Relaxed structures: P-3m1 MgO2H2(0001) on Fm-3m Li2O(111)

1 cell of MgO2H2(0001) on 1 of Li2O(111), with [1-210] along [10-1]; the film is strained by +3.5% and +3.5% in the plane and −1.1% along its normal. The learned potential PET-MAD placed the film on the substrate, for up to three pairs of terminations. DFT then relaxed up to 6 Å on each side of the interface, with the rest of the substrate held and the rest of the film rigid, and the same atoms of each slab alone.

The interface (8 H, 14 Li, 4 Mg and 15 O atoms), relaxed in r2SCAN+rVV10:
41
Lattice="3.2277 0 0 -1.6139 2.7953 0 0 0 50.4" pbc="T T F"
Li 0.002 1.861 7.428
O -1.611 2.794 8.055
Li 1.618 0.932 8.713
Li 1.614 2.793 10.025
O 1.619 0.931 10.682
Li 0.001 1.862 11.329
Li 1.614 0.932 12.634
O 0 1.864 13.293
Li 0 0 13.952
Li 0 1.864 15.27
O 0 0 15.929
Li 1.614 0.932 16.588
Li 0 0 17.905
O 1.614 0.932 18.564
Li 0 1.864 19.223
Li 1.615 0.931 20.529
O 0.001 1.862 21.179
Li -1.613 2.794 21.833
Li -0.003 1.864 23.15
O -1.601 2.787 23.791
Li 1.576 0.951 24.542
H 2.95 0.153 25.404
O 2.604 0.348 26.322
Mg -0.567 2.178 27.378
O 1.053 1.242 28.382
H 1.058 1.241 29.344
H 2.673 0.31 29.944
O 2.673 0.31 30.906
Mg -0.555 2.173 31.918
O 1.058 1.242 32.931
H 1.058 1.241 33.897
H 2.673 0.309 34.464
O 2.673 0.31 35.43
Mg -0.555 2.173 36.442
O 1.058 1.242 37.455
H 1.058 1.241 38.421
H 2.678 0.311 39.048
O 2.681 0.314 40.008
Mg -0.549 2.176 41.029
O 1.065 1.245 42.024
H 1.071 1.244 42.981

The slab of Fm-3m Li2O(111) alone (14 Li and 7 O atoms), relaxed in r2SCAN+rVV10:
21
Lattice="3.2277 0 0 -1.6139 2.7953 0 0 0 30.24" pbc="T T F"
Li 0.002 1.861 6.619
O -1.611 2.794 7.246
Li 1.618 0.932 7.904
Li 1.614 2.793 9.216
O 1.619 0.931 9.873
Li 0.001 1.862 10.52
Li 1.614 0.932 11.825
O 0 1.864 12.484
Li 0 0 13.143
Li 0 1.864 14.461
O 0 0 15.12
Li 1.614 0.932 15.778
Li 0 0 17.096
O 1.614 0.932 17.755
Li 0 1.864 18.414
Li 1.614 0.932 19.724
O 0 1.864 20.381
Li -0.001 0.001 21.038
Li 0 1.865 22.354
O -0.001 0.001 23.018
Li 1.613 0.932 23.643

The strained slab of P-3m1 MgO2H2(0001) alone (8 H, 4 Mg and 8 O atoms), relaxed in r2SCAN+rVV10:
20
Lattice="3.2277 0 0 -1.6139 2.7953 0 0 0 30.72" pbc="T T F"
H 2.676 0.305 6.56
O 2.676 0.307 7.518
Mg -0.552 2.171 8.524
O 1.062 1.239 9.542
H 1.06 1.24 10.504
H 2.673 0.309 11.122
O 2.674 0.31 12.085
Mg -0.554 2.173 13.097
O 1.06 1.242 14.109
H 1.06 1.241 15.076
H 2.674 0.309 15.643
O 2.674 0.31 16.609
Mg -0.554 2.173 17.621
O 1.06 1.242 18.634
H 1.06 1.241 19.6
H 2.679 0.311 20.226
O 2.683 0.314 21.186
Mg -0.547 2.176 22.207
O 1.067 1.245 23.203
H 1.073 1.244 24.159
